Relaxed structures from a DFT study of Mg on Ta's site at the stacking fault on (0001) in TaSi2 (P6222)

They can include metastable forms and reference structures, such as a clean host or a free molecule. Learned potentials proposed many of the starting structures, and made any amorphous part.

A guest at one site (MgSi96Ta47), relaxed in r2SCAN:
144
Lattice="9.5525 0 0 -4.7762 8.2727 0 -1.1941 2.0682 26.3505" pbc="T T T"
Si 1.135 0.655 1.039
Si 5.91 0.655 1.039
Ta -1.194 2.069 1.04
Ta 3.582 2.069 1.039
Si 1.254 3.481 1.039
Si 6.029 3.482 1.039
Si -1.255 4.791 1.039
Si 3.522 4.792 1.039
Ta -3.582 6.205 1.039
Ta 1.194 6.205 1.04
Si -1.135 7.619 1.039
Si 3.642 7.617 1.039
Si 0 1.309 3.223
Si 4.775 1.31 3.223
Si 2.389 2.825 3.223
Si 7.165 2.827 3.223
Ta -0.001 4.136 3.221
Ta 4.776 4.136 3.222
Si -2.389 5.446 3.223
Si 2.388 5.446 3.223
Si 0.001 6.963 3.222
Si 4.777 6.962 3.223
Ta -2.388 8.271 3.223
Ta 2.388 8.273 3.222
Si 3.641 0.654 5.407
Si 8.417 0.654 5.409
Ta 1.193 2.069 5.403
Ta 5.97 2.068 5.403
Si -1.252 3.481 5.408
Si 3.522 3.483 5.406
Si 1.253 4.79 5.406
Si 6.028 4.792 5.408
Ta -1.195 6.205 5.402
Ta 3.582 6.204 5.404
Si -3.642 7.619 5.409
Si 1.134 7.618 5.407
Si 1.134 0.66 7.595
Si 5.909 0.658 7.592
Ta 3.583 2.069 7.589
Ta 8.358 2.066 7.593
Si 1.255 3.476 7.592
Si 6.033 3.479 7.588
Si -1.258 4.794 7.588
Si 3.52 4.796 7.592
Ta -3.583 6.206 7.593
Ta 1.192 6.204 7.59
Si -1.135 7.613 7.592
Si 3.641 7.613 7.595
Si 0.007 1.286 9.783
Si 4.775 1.292 9.768
Si 2.385 2.843 9.771
Si 7.164 2.843 9.773
Ta -0.006 4.145 9.774
Ta 4.782 4.128 9.773
Si -2.389 5.429 9.771
Si 2.39 5.429 9.771
Si -0.001 6.981 9.769
Si 4.769 6.987 9.785
Ta -2.386 8.268 9.787
Ta 2.384 8.277 9.786
Ta 1.182 2.075 11.933
Ta 5.967 2.071 11.922
Ta -1.192 6.198 11.922
Ta 3.593 6.194 11.934
Si -1.202 3.351 11.97
Si 3.564 3.389 11.954
Si 1.212 4.881 11.955
Si 5.979 4.92 11.969
Si -3.584 7.484 11.984
Si 1.186 7.467 11.982
Si -1.186 9.076 11.983
Si 3.583 9.058 11.984
Si 2.377 1.307 14.222
Si 7.159 1.358 14.222
Si -0.062 2.726 14.218
Si 4.795 2.741 14.222
Ta -2.387 4.135 14.204
Mg 2.388 4.135 14.208
Si -0.017 5.528 14.221
Si 4.84 5.544 14.217
Si -2.382 6.913 14.222
Si 2.399 6.965 14.223
Ta -4.776 8.271 14.205
Ta 0.001 8.272 14.205
Si -3.596 7.505 16.446
Si 3.598 9.042 16.445
Ta 1.191 2.079 16.492
Ta 5.971 2.07 16.502
Si -1.216 3.38 16.463
Si 3.553 3.413 16.474
Si 1.224 4.859 16.474
Si 5.994 4.893 16.462
Ta -1.192 6.202 16.502
Ta 3.587 6.194 16.493
Si 1.17 7.504 16.453
Si -1.169 9.042 16.453
Si 4.837 6.859 18.645
Ta -2.387 8.274 18.649
Ta 2.387 8.273 18.648
Si -4.836 9.688 18.645
Si 2.454 2.732 18.655
Si 7.227 2.724 18.653
Ta -0.009 4.14 18.664
Ta 4.785 4.134 18.663
Si 2.323 5.541 18.655
Si -2.449 5.55 18.653
Si 0.07 6.859 18.653
Si -0.069 9.688 18.654
Si -0.057 2.719 20.836
Si 4.717 2.719 20.839
Ta -2.388 4.137 20.839
Ta 2.389 4.137 20.848
Si 0.061 5.555 20.839
Si 4.833 5.554 20.836
Si -2.444 6.857 20.834
Si 2.332 6.856 20.833
Ta -4.776 8.273 20.832
Ta 0 8.273 20.837
Si -2.331 9.691 20.833
Si 2.444 9.689 20.834
Ta 1.194 2.068 23.024
Ta 5.971 2.068 23.025
Si -1.192 3.379 23.02
Si 3.583 3.377 23.024
Si 1.193 4.896 23.024
Si 5.969 4.895 23.021
Ta -1.194 6.206 23.026
Ta 3.582 6.205 23.025
Si -3.582 7.516 23.019
Si 1.196 7.516 23.021
Si -1.195 9.031 23.021
Si 3.582 9.031 23.019
Si 2.447 2.725 25.206
Si 7.223 2.724 25.207
Ta -0.001 4.137 25.207
Ta 4.776 4.137 25.207
Si -2.447 5.549 25.207
Si 2.329 5.55 25.207
Si 0.06 6.862 25.206
Si 4.835 6.861 25.206
Ta -2.389 8.273 25.206
Ta 2.388 8.274 25.206
Si -4.836 9.686 25.206
Si -0.06 9.686 25.207

A guest at one site (MgSi96Ta47), relaxed in r2SCAN:
144
Lattice="9.5525 0 0 -4.7762 8.2727 0 -1.1941 2.0682 26.3505" pbc="T T T"
Si 1.136 0.655 1.037
Si 5.91 0.656 1.036
Ta -1.194 2.069 1.036
Ta 3.582 2.069 1.035
Si 1.253 3.48 1.036
Si 6.029 3.482 1.036
Si -1.254 4.792 1.038
Si 3.523 4.792 1.035
Ta -3.582 6.205 1.036
Ta 1.194 6.205 1.037
Si -1.135 7.618 1.037
Si 3.643 7.617 1.036
Si -0.001 1.309 3.22
Si 4.776 1.31 3.222
Si 2.39 2.825 3.22
Si 7.164 2.828 3.222
Ta -0.001 4.136 3.223
Ta 4.776 4.138 3.221
Si -2.389 5.448 3.224
Si 2.387 5.447 3.223
Si 0 6.962 3.225
Si 4.778 6.962 3.223
Ta -2.388 8.274 3.223
Ta 2.388 8.271 3.22
Si 3.64 0.654 5.41
Si 8.419 0.655 5.404
Ta 1.193 2.069 5.397
Ta 5.97 2.069 5.404
Si -1.254 3.483 5.41
Si 3.52 3.481 5.404
Si 1.252 4.79 5.41
Si 6.026 4.792 5.409
Ta -1.194 6.204 5.412
Ta 3.581 6.205 5.407
Si -3.64 7.619 5.41
Si 1.137 7.617 5.408
Si 1.137 0.663 7.594
Si 5.918 0.653 7.59
Ta 3.591 2.075 7.59
Ta 8.349 2.062 7.59
Si 1.252 3.473 7.595
Si 6.021 3.484 7.589
Si -1.253 4.788 7.603
Si 3.515 4.79 7.594
Ta -3.582 6.208 7.599
Ta 1.193 6.202 7.599
Si -1.137 7.621 7.603
Si 3.649 7.619 7.595
Si 4.789 1.281 9.764
Si 0.021 1.359 9.773
Si 2.366 2.774 9.775
Si 7.149 2.855 9.765
Ta -0.011 4.131 9.795
Ta 4.766 4.131 9.791
Si -2.392 5.426 9.783
Si 2.384 5.419 9.782
Si 0.001 6.981 9.784
Si 4.779 6.988 9.783
Ta -2.378 8.278 9.796
Ta 2.398 8.276 9.79
Ta 5.969 2.067 11.93
Ta -1.196 6.203 11.946
Ta 3.581 6.204 11.924
Mg 1.193 2.067 12.038
Si -1.261 3.373 11.978
Si 3.617 3.357 11.996
Si 5.983 4.917 11.985
Si 1.199 4.972 11.989
Si -3.588 7.436 11.989
Si 1.181 7.491 11.985
Si -1.129 9.037 11.98
Si 3.546 9.05 11.996
Si 7.149 1.356 14.242
Si 4.791 2.778 14.243
Ta -2.386 4.139 14.214
Ta 2.404 4.141 14.199
Si 0.002 5.495 14.226
Si 4.788 5.491 14.214
Si -2.389 6.913 14.227
Si 2.377 6.916 14.216
Ta -0.001 8.267 14.215
Ta 4.761 8.267 14.199
Si 2.443 1.341 14.272
Si -0.054 2.793 14.274
Si 3.559 3.377 16.442
Si 1.217 4.899 16.439
Si 5.995 4.901 16.45
Si -3.604 7.51 16.439
Si 3.606 9.032 16.441
Ta 1.195 2.067 16.486
Ta 5.972 2.068 16.512
Si -1.221 3.377 16.453
Ta -1.193 6.205 16.496
Ta 3.583 6.205 16.478
Si 1.171 7.508 16.45
Si -1.165 9.032 16.452
Si 2.458 2.727 18.641
Ta 0.003 4.137 18.637
Ta 4.78 4.134 18.641
Si -2.458 5.548 18.644
Si 2.323 5.547 18.639
Si 0.071 6.861 18.644
Si 4.842 6.861 18.639
Ta -2.391 8.272 18.637
Ta 2.384 8.275 18.641
Si -4.846 9.682 18.641
Si 7.237 2.725 18.653
Si -0.07 9.685 18.653
Si -0.053 2.722 20.825
Si 4.721 2.724 20.829
Ta -2.388 4.137 20.832
Ta 2.389 4.137 20.829
Si 0.056 5.55 20.826
Si 4.833 5.554 20.826
Si -2.444 6.859 20.826
Si 2.333 6.856 20.825
Ta -4.776 8.273 20.829
Ta 0.001 8.272 20.832
Si -2.334 9.688 20.825
Si 2.445 9.686 20.829
Ta 1.195 2.068 23.017
Ta 5.971 2.069 23.018
Si -1.192 3.379 23.015
Si 3.581 3.379 23.016
Si 1.193 4.894 23.016
Si 5.971 4.896 23.016
Ta -1.194 6.206 23.017
Ta 3.582 6.205 23.018
Si -3.582 7.516 23.016
Si 1.195 7.514 23.016
Si -1.195 9.031 23.016
Si 3.584 9.031 23.016
Si 2.446 2.724 25.201
Si 7.225 2.725 25.201
Ta -0.001 4.138 25.203
Ta 4.776 4.137 25.201
Si 2.328 5.549 25.201
Si -2.446 5.55 25.201
Si 0.058 6.86 25.202
Si 4.836 6.862 25.201
Ta -2.388 8.273 25.202
Ta 2.388 8.274 25.201
Si -4.834 9.687 25.202
Si -0.059 9.685 25.201

A guest at one site (MgSi96Ta47), relaxed in r2SCAN:
144
Lattice="9.5525 0 0 -4.7762 8.2727 0 -1.1941 2.0682 26.3505" pbc="T T T"
Si 1.134 0.656 1.034
Si 5.911 0.656 1.033
Ta -1.192 2.069 1.033
Ta 3.582 2.069 1.033
Si 1.253 3.48 1.034
Si 6.03 3.482 1.03
Si -1.254 4.794 1.034
Si 3.521 4.792 1.031
Ta -3.582 6.205 1.032
Ta 1.192 6.205 1.033
Si -1.134 7.618 1.034
Si 3.643 7.617 1.033
Si -0.003 1.306 3.219
Si 4.775 1.308 3.216
Si 2.39 2.823 3.218
Si 7.163 2.829 3.213
Ta 0 4.137 3.218
Ta 4.776 4.137 3.209
Si -2.39 5.449 3.218
Si 2.39 5.445 3.213
Si 0.003 6.968 3.219
Si 4.779 6.965 3.216
Ta -2.388 8.273 3.218
Ta 2.388 8.273 3.215
Si 3.639 0.661 5.404
Si 8.414 0.66 5.406
Ta 1.189 2.067 5.397
Ta 5.974 2.063 5.389
Si -1.261 3.479 5.4
Si 3.528 3.478 5.399
Si 1.26 4.794 5.399
Si 6.025 4.795 5.399
Ta -1.189 6.206 5.397
Ta 3.578 6.211 5.389
Si -3.638 7.613 5.405
Si 1.138 7.613 5.406
Si 1.133 0.661 7.603
Si 5.905 0.665 7.59
Ta 3.588 2.078 7.597
Ta 8.354 2.069 7.595
Si 1.243 3.466 7.584
Si 5.984 3.468 7.571
Si -1.245 4.806 7.584
Si 3.567 4.804 7.572
Ta 1.198 6.205 7.594
Ta 5.963 6.195 7.598
Si -1.134 7.612 7.603
Si 3.646 7.608 7.591
Si -0.004 1.291 9.783
Si 4.78 1.255 9.792
Si 2.358 2.84 9.768
Si 7.184 2.845 9.792
Ta -0.001 4.136 9.792
Mg 4.775 4.136 9.806
Si -2.361 5.431 9.766
Si 2.366 5.425 9.79
Si 0.001 6.979 9.785
Si 4.771 7.016 9.793
Ta -2.389 8.271 9.814
Ta 2.387 8.271 9.783
Ta 1.208 2.081 11.939
Ta -1.211 6.186 11.94
Ta 5.979 2.075 11.952
Si -1.197 3.342 12.005
Si 3.591 3.399 12.043
Si 1.197 4.927 12.006
Si 5.959 4.869 12.043
Ta 3.571 6.194 11.952
Si -3.598 7.469 11.991
Si 1.185 7.483 11.986
Si -1.18 9.073 11.991
Si 3.592 9.058 11.986
Si 2.395 1.352 14.23
Si 7.17 1.35 14.22
Si -0.002 2.776 14.232
Si 4.774 2.783 14.24
Ta -2.381 4.136 14.235
Ta 2.382 4.133 14.236
Si 0.004 5.495 14.231
Si 4.778 5.486 14.24
Si -2.395 6.916 14.231
Si 2.385 6.919 14.221
Ta -4.771 8.273 14.214
Ta -0.004 8.269 14.216
Si 1.172 7.508 16.447
Si 3.607 9.038 16.447
Ta 1.197 2.065 16.498
Ta 5.974 2.066 16.497
Si -1.214 3.368 16.452
Si 3.562 3.368 16.455
Si 1.216 4.905 16.452
Si 5.992 4.905 16.454
Ta -1.194 6.21 16.498
Ta 3.581 6.206 16.498
Si -3.605 7.507 16.45
Si -1.171 9.038 16.45
Si 2.457 2.727 18.647
Si 7.234 2.729 18.646
Ta 0 4.137 18.644
Ta 4.776 4.137 18.645
Si -2.456 5.547 18.647
Si 2.32 5.545 18.646
Si 0.071 6.864 18.646
Si 4.846 6.864 18.647
Ta -2.388 8.273 18.644
Ta 2.388 8.273 18.641
Si -4.846 9.683 18.647
Si -0.068 9.683 18.647
Si -0.056 2.721 20.828
Si 4.72 2.721 20.828
Ta -2.388 4.137 20.832
Ta 2.388 4.137 20.832
Si 0.057 5.553 20.828
Si 4.833 5.553 20.828
Si -2.445 6.857 20.828
Si 2.332 6.858 20.827
Ta -4.776 8.273 20.831
Ta 0 8.274 20.832
Si -2.332 9.69 20.828
Si 2.445 9.689 20.827
Ta 1.194 2.069 23.018
Ta 5.97 2.069 23.017
Si -1.193 3.379 23.015
Si 3.583 3.379 23.015
Si 1.195 4.895 23.015
Si 5.969 4.896 23.015
Ta -1.194 6.205 23.018
Ta 3.582 6.207 23.018
Si -3.582 7.515 23.015
Si 1.195 7.516 23.015
Si -1.194 9.032 23.015
Si 3.583 9.032 23.015
Si 2.448 2.725 25.2
Si 7.223 2.724 25.199
Ta -0.001 4.138 25.199
Ta 4.776 4.137 25.199
Si -2.448 5.551 25.2
Si 2.33 5.55 25.199
Si 0.06 6.861 25.2
Si 4.835 6.861 25.199
Ta -2.388 8.274 25.2
Ta 2.388 8.274 25.199
Si -4.835 9.687 25.2
Si -0.058 9.687 25.2

A guest at one site (MgSi96Ta47), relaxed in r2SCAN:
144
Lattice="9.5525 0 0 -4.7762 8.2727 0 -1.1941 2.0682 26.3505" pbc="T T T"
Si 1.097 0.634 1.039
Si 5.91 0.642 1.026
Ta -1.194 2.069 1.048
Mg 3.582 2.069 1.04
Si 1.254 3.495 1.026
Si 6.066 3.502 1.038
Si -1.249 4.794 1.039
Ta -3.582 6.205 1.031
Ta 1.194 6.205 1.039
Si 3.636 7.615 1.038
Si 3.511 4.796 1.051
Si -1.124 7.612 1.051
Si 0.001 1.312 3.237
Si 7.163 2.825 3.237
Ta 0.008 4.131 3.227
Ta 4.78 4.129 3.238
Si -2.384 5.448 3.225
Si 2.392 5.461 3.24
Si -0.003 6.947 3.24
Si 4.772 6.961 3.225
Ta -2.392 8.279 3.238
Ta 2.38 8.278 3.227
Si 4.763 1.361 3.264
Si 2.401 2.775 3.264
Si 3.637 0.656 5.429
Si 8.409 0.655 5.419
Ta 1.187 2.067 5.432
Ta 5.977 2.07 5.432
Si -1.246 3.482 5.419
Si 3.526 3.481 5.429
Si 1.254 4.784 5.422
Si 6.026 4.79 5.419
Ta -1.193 6.202 5.422
Ta 3.58 6.207 5.421
Si -3.639 7.619 5.419
Si 1.134 7.625 5.422
Si 1.13 0.656 7.61
Si 5.907 0.658 7.613
Ta -1.195 2.068 7.614
Ta 3.581 2.069 7.618
Si 1.256 3.478 7.613
Si 6.033 3.481 7.61
Si -1.256 4.791 7.606
Si 3.522 4.796 7.608
Ta -3.582 6.205 7.608
Ta 1.193 6.205 7.606
Si -1.136 7.614 7.609
Si 3.643 7.617 7.606
Si 0 1.286 9.789
Si 4.777 1.286 9.792
Si 2.385 2.85 9.793
Si 7.162 2.85 9.79
Ta -0.001 4.138 9.805
Ta 4.775 4.136 9.803
Si -2.388 5.424 9.787
Si 2.388 5.425 9.788
Si -0.002 6.983 9.789
Si 4.774 6.985 9.788
Ta -2.388 8.273 9.803
Ta 2.389 8.271 9.804
Ta 1.193 2.066 11.94
Ta 5.97 2.067 11.941
Ta -1.195 6.202 11.94
Ta 3.581 6.203 11.939
Si -1.205 3.341 11.991
Si 3.571 3.341 11.992
Si 1.207 4.929 11.992
Si 5.981 4.929 11.991
Si -3.594 7.478 11.991
Si 1.183 7.477 11.992
Si -1.183 9.065 11.992
Si 3.593 9.065 11.992
Si 2.392 1.351 14.223
Si 7.168 1.351 14.223
Si -0.003 2.784 14.223
Si 4.773 2.783 14.224
Ta -2.388 4.135 14.205
Ta 2.389 4.135 14.206
Si 0.005 5.487 14.222
Si 4.781 5.486 14.222
Si -2.392 6.92 14.223
Si 2.385 6.92 14.223
Ta -4.775 8.272 14.206
Ta 0 8.271 14.206
Si -1.218 3.369 16.44
Si 3.558 3.37 16.439
Si 1.219 4.903 16.438
Si 5.996 4.903 16.439
Si -3.606 7.506 16.44
Si 1.17 7.506 16.439
Si -1.168 9.04 16.439
Si 3.608 9.039 16.439
Ta 1.195 2.068 16.487
Ta 5.972 2.069 16.487
Ta -1.193 6.204 16.487
Ta 3.584 6.205 16.486
Si 2.457 2.726 18.633
Si 7.233 2.726 18.638
Ta 0 4.137 18.631
Ta 4.776 4.137 18.631
Si -2.456 5.547 18.637
Si 2.32 5.548 18.633
Si 0.068 6.863 18.637
Si 4.846 6.863 18.636
Ta -2.388 8.272 18.631
Ta 2.387 8.274 18.631
Si -4.845 9.683 18.636
Si -0.067 9.683 18.637
Si -0.06 2.72 20.815
Si 4.721 2.723 20.817
Ta -2.387 4.137 20.824
Ta 2.388 4.137 20.814
Si 0.056 5.55 20.817
Si 4.837 5.553 20.815
Si -2.448 6.859 20.819
Si 2.331 6.855 20.812
Ta -4.776 8.273 20.819
Ta 0.001 8.273 20.825
Si -2.33 9.691 20.812
Si 2.449 9.687 20.819
Ta 1.19 2.063 22.996
Ta 5.972 2.066 23.007
Si -1.191 3.38 23.01
Si 3.584 3.382 23
Si 1.193 4.891 23
Si 5.968 4.894 23.01
Ta -1.195 6.208 23.007
Ta 3.587 6.21 22.996
Si -3.579 7.522 23.01
Si 1.2 7.51 23.006
Si -1.199 9.036 23.006
Si 3.579 9.025 23.01
Si 7.22 2.722 25.204
Si 2.409 2.762 25.165
Ta 0.003 4.131 25.191
Ta 4.772 4.144 25.191
Si 2.367 5.513 25.166
Si -2.444 5.553 25.204
Si 0.044 6.865 25.188
Si 4.834 6.86 25.192
Ta -2.389 8.283 25.201
Ta 2.388 8.264 25.201
Si -4.834 9.687 25.192
Si -0.044 9.682 25.189

A guest at one site (MgSi96Ta47), relaxed in r2SCAN:
144
Lattice="9.5525 0 0 -4.7762 8.2727 0 -1.1941 2.0682 26.3505" pbc="T T T"
Si 1.139 0.652 1.036
Ta 3.587 2.075 1.05
Si 1.25 3.485 1.037
Si 3.524 4.79 1.049
Ta 1.194 6.214 1.041
Ta 5.969 6.196 1.04
Si 3.639 7.619 1.049
Si 5.949 0.693 1.076
Ta 8.354 2.062 1.05
Si 5.99 3.444 1.077
Si -1.238 4.795 1.052
Si -1.151 7.615 1.052
Si -0.003 1.312 3.231
Si 4.774 1.314 3.241
Si 2.391 2.825 3.231
Si 7.165 2.823 3.241
Ta 0.001 4.139 3.237
Ta 4.772 4.142 3.248
Si -2.395 5.441 3.235
Si 2.384 5.453 3.232
Si 0.006 6.968 3.235
Si 4.78 6.956 3.232
Ta -2.39 8.271 3.237
Ta 2.392 8.268 3.247
Si 3.64 0.657 5.422
Si 8.42 0.655 5.423
Ta 1.194 2.068 5.415
Ta 5.969 2.068 5.425
Si -1.252 3.48 5.422
Si 3.519 3.482 5.424
Si 1.256 4.793 5.419
Si 6.03 4.789 5.427
Ta -1.195 6.205 5.414
Ta 3.581 6.205 5.42
Si -3.645 7.617 5.42
Si 1.133 7.62 5.427
Si 1.134 0.659 7.604
Si 5.909 0.659 7.608
Ta -1.194 2.069 7.608
Ta 3.581 2.068 7.608
Si 1.253 3.478 7.604
Si 6.03 3.478 7.608
Si -1.253 4.795 7.604
Si 3.521 4.795 7.606
Ta -3.582 6.206 7.609
Ta 1.193 6.203 7.609
Si -1.136 7.613 7.605
Si 3.641 7.614 7.606
Si 0 1.286 9.787
Si 4.777 1.286 9.787
Si 7.162 2.849 9.788
Si 2.387 2.85 9.788
Ta -0.001 4.136 9.801
Ta 4.776 4.137 9.801
Si -2.388 5.421 9.787
Si 2.388 5.423 9.786
Si -0.002 6.986 9.788
Si 4.774 6.985 9.788
Ta -2.388 8.273 9.801
Ta 2.388 8.272 9.802
Ta 1.194 2.066 11.937
Ta 5.97 2.066 11.937
Ta -1.195 6.203 11.937
Ta 3.581 6.203 11.937
Si -1.206 3.341 11.989
Si 3.572 3.34 11.989
Si 1.206 4.929 11.989
Si 5.982 4.929 11.988
Si -3.592 7.477 11.989
Si 1.183 7.477 11.989
Si -1.182 9.065 11.989
Si 3.593 9.066 11.99
Si 2.393 1.351 14.22
Si 7.167 1.351 14.221
Si -0.003 2.783 14.22
Si 4.775 2.782 14.22
Ta -2.387 4.136 14.204
Ta 2.389 4.134 14.204
Si 0.004 5.487 14.22
Si 4.78 5.488 14.219
Si -2.392 6.92 14.22
Si 2.385 6.919 14.221
Ta -4.775 8.271 14.203
Ta 0 8.271 14.204
Si -1.218 3.369 16.438
Si 3.558 3.369 16.435
Si 1.219 4.904 16.436
Si 5.997 4.904 16.435
Si -3.607 7.508 16.439
Si 1.17 7.507 16.44
Si -1.167 9.037 16.439
Si 3.607 9.039 16.439
Ta 1.194 2.067 16.483
Ta 5.971 2.068 16.484
Ta -1.191 6.206 16.483
Ta 3.584 6.205 16.483
Si 2.46 2.726 18.628
Si 7.235 2.724 18.631
Ta 0 4.136 18.627
Ta 4.776 4.137 18.622
Si -2.459 5.548 18.628
Si 2.318 5.55 18.631
Si 0.07 6.86 18.635
Si 4.843 6.863 18.633
Ta -2.388 8.273 18.633
Ta 2.388 8.273 18.633
Si -4.845 9.687 18.635
Si -0.066 9.683 18.633
Si -0.049 2.72 20.819
Si 4.724 2.722 20.809
Ta -2.381 4.136 20.806
Ta 2.382 4.138 20.807
Si 0.05 5.553 20.819
Si 4.83 5.552 20.809
Si -2.446 6.85 20.816
Si 2.335 6.856 20.819
Ta -4.775 8.275 20.818
Ta -0.001 8.272 20.818
Si -2.329 9.696 20.816
Si 2.441 9.69 20.82
Ta 1.202 2.075 23.016
Ta 5.974 2.075 23.006
Si -1.195 3.38 23.004
Si 3.595 3.43 22.977
Si 5.958 4.844 22.976
Si 1.195 4.894 23.004
Ta -1.202 6.199 23.017
Ta 3.579 6.199 23.005
Si -3.586 7.53 23.002
Si 1.189 7.517 23.017
Si -1.19 9.016 23.002
Si 3.587 9.029 23.017
Si 2.448 2.711 25.215
Si 7.26 2.704 25.202
Ta -0.001 4.138 25.193
Mg 4.777 4.137 25.202
Si -2.448 5.562 25.215
Si 2.292 5.571 25.202
Si 0.054 6.864 25.203
Si 4.846 6.867 25.19
Ta -2.388 8.273 25.203
Ta 2.388 8.274 25.212
Si -4.831 9.683 25.203
Si -0.07 9.68 25.191
